Relaxed structures from a DFT study of Y on Hf's site in HfO2 (Pca21)

They can include metastable forms and reference structures, such as a clean host or a free molecule. Learned potentials proposed many of the starting structures, and made any amorphous part.

A periodic cell (Hf47O96Y, charge -1), relaxed in HSE06:
144
Lattice="-5.245 -10.0681 5.0615 -5.245 5.0341 -10.1229 5.245 -5.0341 -10.1229" pbc="T T T"
Hf -0.182 -1.178 -17.699
O -1.414 0.19 -16.453
O -1.409 -4.846 -16.442
O -0.714 -2.179 -15.901
Hf -2.453 -6.211 -15.178
Hf 0.168 -3.858 -15.18
Hf -2.459 -1.168 -15.165
O -3.92 -0.263 -13.96
O -1.151 0.117 -13.955
O -3.838 -5.228 -13.918
O -1.217 -4.848 -13.916
O -4.539 -7.901 -13.372
O -1.922 -7.206 -13.365
O 0.706 -2.872 -13.369
O -1.928 -2.177 -13.357
O -4.56 -2.892 -13.337
Hf -5.416 -6.209 -12.655
Hf -2.797 -8.896 -12.647
Hf -0.172 -6.21 -12.649
Hf -2.795 -3.862 -12.642
Hf 2.451 -3.862 -12.65
Hf -0.16 -1.186 -12.636
Y -2.757 1.199 -12.63
O -4.032 -10.261 -11.382
O -1.408 -9.874 -11.382
O -4.029 -5.233 -11.385
O 1.218 -5.228 -11.39
O -1.409 -4.862 -11.388
O 3.836 -4.834 -11.381
O -4.06 -0.233 -11.331
O -1.327 0.121 -11.326
O -5.942 -7.211 -10.864
O -3.318 -7.902 -10.839
O -0.702 -7.204 -10.833
O -3.315 -2.876 -10.827
O 1.922 -2.869 -10.839
O -5.963 -2.175 -10.83
O -0.709 -2.216 -10.84
O -3.369 2.193 -10.683
Hf -2.448 -11.241 -10.111
Hf -5.073 -8.897 -10.116
Hf 0.171 -8.892 -10.113
Hf -2.454 -6.211 -10.117
Hf 2.797 -6.209 -10.123
Hf 0.173 -3.871 -10.116
Hf -5.071 -3.847 -10.129
Hf -2.451 -1.176 -10.11
Hf -5.073 1.172 -10.098
O -3.81 -10.251 -8.851
O -1.206 -9.88 -8.852
O -3.839 -5.222 -8.854
O 1.408 -5.228 -8.861
O -6.456 -4.767 -8.866
O -1.217 -4.847 -8.854
O 4.028 -4.847 -8.858
O -3.836 -0.193 -8.829
O -6.467 0.189 -8.846
O -1.219 0.197 -8.829
O -7.113 -7.084 -8.376
O -1.915 -12.237 -8.297
O -4.539 -7.899 -8.308
O 0.702 -7.899 -8.298
O -1.917 -7.204 -8.309
O 3.318 -7.203 -8.31
O -4.536 -2.856 -8.305
O 0.703 -2.863 -8.312
O -1.918 -2.173 -8.304
O -7.172 -2.149 -8.288
O -4.572 2.146 -8.239
Hf -0.165 -11.239 -7.584
Hf -2.789 -8.892 -7.585
Hf 2.453 -8.892 -7.58
Hf -5.422 -6.188 -7.608
Hf -0.169 -6.205 -7.584
Hf -8.032 -3.858 -7.594
Hf -2.795 -3.858 -7.583
Hf 2.45 -3.86 -7.59
Hf -5.414 -1.172 -7.582
Hf -0.177 -1.176 -7.58
Hf -2.797 1.18 -7.58
O -3.999 -10.27 -6.327
O 1.218 -10.257 -6.32
O -1.396 -9.873 -6.324
O -9.271 -5.224 -6.332
O -4.026 -5.22 -6.316
O 1.219 -5.213 -6.348
O -1.411 -4.851 -6.327
O -6.642 -4.838 -6.327
O -4.031 -0.191 -6.312
O -1.413 0.195 -6.313
O -0.697 -12.236 -5.774
O -3.333 -7.898 -5.775
O 1.915 -7.899 -5.767
O -5.976 -7.23 -5.81
O -0.707 -7.202 -5.773
O -8.569 -2.868 -5.771
O -3.333 -2.863 -5.773
O 1.917 -2.856 -5.786
O -5.947 -2.167 -5.768
O -0.725 -2.173 -5.792
O -3.32 2.167 -5.753
Hf 0.171 -13.933 -5.059
Hf -2.448 -11.243 -5.061
Hf -5.077 -8.911 -5.064
Hf -2.458 -6.206 -5.054
Hf -5.077 -3.862 -5.055
Hf 0.168 -3.861 -5.053
Hf -2.458 -1.173 -5.053
Hf 0.171 -8.889 -5.048
Hf -7.694 -6.204 -5.043
O -3.839 -10.257 -3.8
O -1.221 -9.881 -3.801
O -9.091 -5.227 -3.79
O -3.85 -5.226 -3.789
O -6.462 -4.842 -3.789
O -1.25 -4.825 -3.793
O -3.846 -0.191 -3.791
O -1.22 0.195 -3.793
O -1.918 -12.238 -3.253
O -1.92 -7.201 -3.25
O 0.638 -2.812 -3.313
O -4.547 -7.893 -3.249
O -7.167 -7.188 -3.217
O -4.553 -2.87 -3.241
O -1.958 -2.146 -3.231
Hf -2.798 -8.888 -2.531
Hf -5.415 -6.208 -2.518
Hf -0.164 -6.192 -2.53
Hf -2.796 -3.857 -2.524
Hf -0.177 -1.174 -2.531
O -4.041 -10.243 -1.274
O -1.404 -9.876 -1.278
O -4.032 -5.219 -1.258
O -1.415 -4.846 -1.262
O -3.33 -7.891 -0.721
O -5.943 -7.195 -0.704
O -3.332 -2.865 -0.707
O -0.718 -2.174 -0.722
Hf -2.443 -11.232 -0.004
Hf -5.075 -8.893 0.006
Hf -2.45 -6.207 0.008
O -3.837 -10.23 1.253
O -3.836 -5.217 1.272
O -4.538 -7.889 1.816

A periodic cell (Hf47O96Y, charge -1), relaxed in DD-r2SCAN (21.2% exact exchange):
144
Lattice="-5.2256 -10.0338 5.043 -5.2256 5.0169 -10.086 5.2256 -5.0169 -10.086" pbc="T T T"
Hf -0.18 -1.172 -17.639
O -1.396 -4.824 -16.386
O -1.4 0.196 -16.398
O -0.705 -2.164 -15.836
Hf -2.444 -6.188 -15.126
Hf 0.167 -3.847 -15.129
Hf -2.45 -1.162 -15.114
O -3.831 -5.216 -13.872
O -1.22 -4.826 -13.87
O -3.912 -0.269 -13.915
O -1.152 0.12 -13.909
O -4.529 -7.882 -13.315
O -1.921 -7.174 -13.308
O -4.549 -2.89 -13.279
O 0.698 -2.87 -13.313
O -1.927 -2.163 -13.3
Hf -2.785 -8.868 -12.604
Hf -5.395 -6.186 -12.612
Hf -0.17 -6.187 -12.607
Hf -2.784 -3.851 -12.6
Hf 2.443 -3.851 -12.608
Hf -0.158 -1.18 -12.594
Y -2.745 1.195 -12.588
O 1.221 -5.216 -11.354
O -1.396 -4.839 -11.35
O -4.009 -10.232 -11.345
O -1.395 -9.835 -11.345
O -4.006 -5.221 -11.349
O 3.83 -4.812 -11.345
O -4.039 -0.238 -11.294
O -1.314 0.124 -11.29
O -3.299 -7.883 -10.791
O -5.913 -7.178 -10.815
O -0.692 -7.172 -10.785
O -3.296 -2.874 -10.78
O 1.921 -2.867 -10.791
O -5.935 -2.161 -10.781
O -0.7 -2.201 -10.791
O -3.348 2.176 -10.631
Hf -2.439 -11.201 -10.078
Hf -5.054 -8.869 -10.083
Hf 0.17 -8.863 -10.08
Hf -2.445 -6.188 -10.084
Hf 2.786 -6.186 -10.09
Hf 0.172 -3.86 -10.083
Hf -5.052 -3.836 -10.097
Hf -2.443 -1.17 -10.077
Hf -5.055 1.165 -10.064
O -3.802 -10.222 -8.823
O -1.209 -9.841 -8.824
O -3.832 -5.209 -8.827
O 1.395 -5.216 -8.833
O -1.22 -4.824 -8.827
O 4.005 -4.825 -8.831
O -6.44 -4.744 -8.84
O -3.829 -0.199 -8.801
O -6.45 0.193 -8.818
O -1.222 0.202 -8.802
O -1.914 -12.188 -8.258
O -4.529 -7.879 -8.269
O 0.693 -7.88 -8.259
O -1.916 -7.172 -8.27
O 3.3 -7.171 -8.272
O -7.095 -7.047 -8.337
O -4.525 -2.854 -8.266
O 0.695 -2.861 -8.273
O -1.917 -2.158 -8.265
O -7.153 -2.134 -8.248
O -4.562 2.131 -8.2
Hf -0.164 -11.199 -7.56
Hf -2.778 -8.864 -7.561
Hf 2.445 -8.864 -7.556
Hf -5.401 -6.164 -7.583
Hf -0.167 -6.182 -7.56
Hf -8.002 -3.847 -7.57
Hf -2.783 -3.846 -7.56
Hf 2.442 -3.849 -7.566
Hf -5.393 -1.166 -7.558
Hf -0.175 -1.17 -7.557
Hf -2.786 1.174 -7.557
O -3.976 -10.24 -6.308
O 1.222 -10.228 -6.302
O -1.383 -9.834 -6.305
O -9.228 -5.214 -6.312
O -4.003 -5.207 -6.298
O 1.223 -5.202 -6.328
O -6.609 -4.815 -6.308
O -1.397 -4.829 -6.308
O -4.008 -0.196 -6.294
O -1.399 0.201 -6.295
O -5.948 -7.198 -5.781
O 1.917 -2.854 -5.755
O -0.716 -2.158 -5.763
O -0.688 -12.187 -5.743
O -3.314 -7.879 -5.746
O 1.915 -7.88 -5.737
O -0.697 -7.171 -5.744
O -8.531 -2.866 -5.741
O -3.313 -2.861 -5.743
O -5.918 -2.152 -5.738
O -3.301 2.152 -5.724
Hf 0.17 -13.888 -5.044
Hf -2.439 -11.203 -5.046
Hf -5.058 -8.882 -5.049
Hf 0.169 -8.861 -5.033
Hf -7.666 -6.181 -5.028
Hf -2.449 -6.182 -5.039
Hf -5.058 -3.85 -5.04
Hf 0.167 -3.85 -5.038
Hf -2.449 -1.167 -5.039
O -3.833 -10.228 -3.79
O -1.224 -9.842 -3.791
O -9.065 -5.215 -3.78
O -3.843 -5.214 -3.78
O -6.446 -4.82 -3.78
O -1.252 -4.804 -3.784
O -3.84 -0.196 -3.783
O -1.223 0.2 -3.784
O 0.626 -2.811 -3.292
O -1.917 -12.189 -3.232
O -4.536 -7.874 -3.228
O -7.147 -7.155 -3.195
O -1.92 -7.17 -3.23
O -4.542 -2.868 -3.22
O -1.957 -2.131 -3.21
Hf -2.787 -8.86 -2.525
Hf -5.393 -6.184 -2.512
Hf -0.164 -6.17 -2.523
Hf -2.785 -3.845 -2.518
Hf -0.176 -1.167 -2.526
O -4.018 -10.214 -1.273
O -1.391 -9.837 -1.278
O -4.009 -5.207 -1.257
O -1.403 -4.824 -1.262
O -3.312 -7.872 -0.709
O -5.914 -7.163 -0.692
O -3.313 -2.862 -0.695
O -0.708 -2.159 -0.711
Hf -2.434 -11.191 -0.008
Hf -5.057 -8.865 0.002
Hf -2.442 -6.184 0.005
O -3.831 -10.201 1.245
O -3.83 -5.205 1.263
O -4.527 -7.87 1.818

A periodic cell (Hf47O96Y, charge -1), relaxed in r2SCAN:
144
Lattice="-5.2462 -10.0603 5.0588 -5.2462 5.0301 -10.1176 5.2462 -5.0301 -10.1176" pbc="T T T"
Hf -0.181 -1.175 -17.696
O -1.406 -4.835 -16.436
O -1.41 0.198 -16.448
O -0.707 -2.171 -15.884
Hf -2.453 -6.204 -15.176
Hf 0.168 -3.857 -15.179
Hf -2.459 -1.165 -15.164
O -3.925 -0.273 -13.957
O -1.152 0.122 -13.951
O -3.841 -5.232 -13.913
O -1.22 -4.836 -13.911
O -4.548 -7.902 -13.356
O 0.699 -2.877 -13.354
O -1.93 -7.194 -13.349
O -4.569 -2.897 -13.32
O -1.937 -2.168 -13.34
Hf -5.417 -6.202 -12.654
Hf -2.797 -8.891 -12.646
Hf -0.172 -6.203 -12.649
Hf -2.795 -3.861 -12.642
Hf 2.452 -3.861 -12.649
Hf -0.159 -1.184 -12.635
Y -2.757 1.197 -12.63
O -4.029 -10.261 -11.378
O -1.405 -9.859 -11.378
O -4.026 -5.237 -11.382
O 1.222 -5.232 -11.387
O -1.406 -4.85 -11.384
O 3.841 -4.823 -11.378
O -4.059 -0.24 -11.329
O -1.324 0.125 -11.322
O -3.31 -7.903 -10.824
O -5.935 -7.197 -10.848
O -0.693 -7.191 -10.818
O -3.308 -2.881 -10.813
O 1.931 -2.874 -10.824
O -5.957 -2.167 -10.814
O -0.7 -2.208 -10.824
O -3.36 2.183 -10.663
Hf -2.448 -11.231 -10.112
Hf -5.073 -8.892 -10.117
Hf 0.171 -8.887 -10.114
Hf -2.454 -6.204 -10.118
Hf 2.798 -6.203 -10.124
Hf 0.173 -3.871 -10.117
Hf -5.071 -3.846 -10.131
Hf -2.451 -1.173 -10.11
Hf -5.075 1.169 -10.098
O -3.843 -5.225 -8.852
O 1.405 -5.232 -8.859
O -6.46 -4.753 -8.865
O -1.221 -4.835 -8.852
O 4.026 -4.836 -8.856
O -3.813 -10.251 -8.848
O -1.209 -9.865 -8.85
O -3.84 -0.201 -8.827
O -6.471 0.196 -8.844
O -1.222 0.205 -8.827
O -7.125 -7.065 -8.363
O -1.923 -12.221 -8.283
O -4.55 -7.9 -8.294
O 0.694 -7.9 -8.284
O -1.925 -7.192 -8.295
O 3.311 -7.191 -8.297
O -4.544 -2.86 -8.291
O 0.696 -2.868 -8.298
O -1.926 -2.165 -8.29
O -7.182 -2.14 -8.273
O -4.581 2.138 -8.225
Hf -0.165 -11.228 -7.586
Hf -2.789 -8.887 -7.587
Hf 2.454 -8.887 -7.582
Hf -5.423 -6.18 -7.61
Hf -0.168 -6.199 -7.586
Hf -8.034 -3.857 -7.596
Hf -2.796 -3.857 -7.586
Hf 2.451 -3.859 -7.593
Hf -5.415 -1.169 -7.584
Hf -0.176 -1.173 -7.583
Hf -2.797 1.178 -7.582
O -3.996 -10.269 -6.326
O 1.222 -10.257 -6.319
O -1.393 -9.858 -6.323
O -9.268 -5.229 -6.33
O -4.023 -5.223 -6.315
O 1.224 -5.217 -6.347
O -6.638 -4.826 -6.327
O -1.407 -4.84 -6.326
O -4.028 -0.198 -6.311
O -1.41 0.203 -6.312
O -0.689 -12.22 -5.761
O -3.326 -7.899 -5.763
O 1.924 -7.9 -5.754
O -5.97 -7.218 -5.799
O -0.698 -7.19 -5.761
O -8.563 -2.873 -5.758
O -3.325 -2.868 -5.761
O 1.926 -2.861 -5.772
O -5.94 -2.159 -5.755
O -0.717 -2.165 -5.781
O -3.313 2.159 -5.741
Hf 0.172 -13.925 -5.062
Hf -2.448 -11.233 -5.064
Hf -5.078 -8.905 -5.067
Hf 0.17 -8.884 -5.051
Hf -2.459 -6.199 -5.057
Hf -5.077 -3.86 -5.058
Hf 0.168 -3.861 -5.057
Hf -2.458 -1.17 -5.057
Hf -7.695 -6.196 -5.046
O -3.843 -10.257 -3.8
O -1.225 -9.866 -3.802
O -9.096 -5.231 -3.79
O -3.853 -5.23 -3.789
O -6.467 -4.831 -3.79
O -1.253 -4.814 -3.794
O -3.851 -0.198 -3.792
O -1.223 0.202 -3.794
O 0.627 -2.818 -3.303
O -1.926 -12.222 -3.241
O -4.556 -7.894 -3.238
O -7.176 -7.175 -3.205
O -1.929 -7.19 -3.239
O -4.561 -2.875 -3.23
O -1.966 -2.137 -3.22
Hf -2.799 -8.883 -2.535
Hf -5.415 -6.201 -2.522
Hf -0.165 -6.186 -2.534
Hf -2.796 -3.855 -2.528
Hf -0.177 -1.17 -2.536
O -4.039 -10.243 -1.276
O -1.4 -9.861 -1.281
O -4.029 -5.223 -1.259
O -1.413 -4.836 -1.264
O -3.323 -7.892 -0.711
O -5.936 -7.182 -0.693
O -3.324 -2.869 -0.697
O -0.708 -2.166 -0.713
Hf -2.443 -11.22 -0.011
Hf -5.076 -8.888 0
Hf -2.451 -6.201 0.003
O -3.842 -10.229 1.25
O -3.84 -5.22 1.269
O -4.547 -7.889 1.825
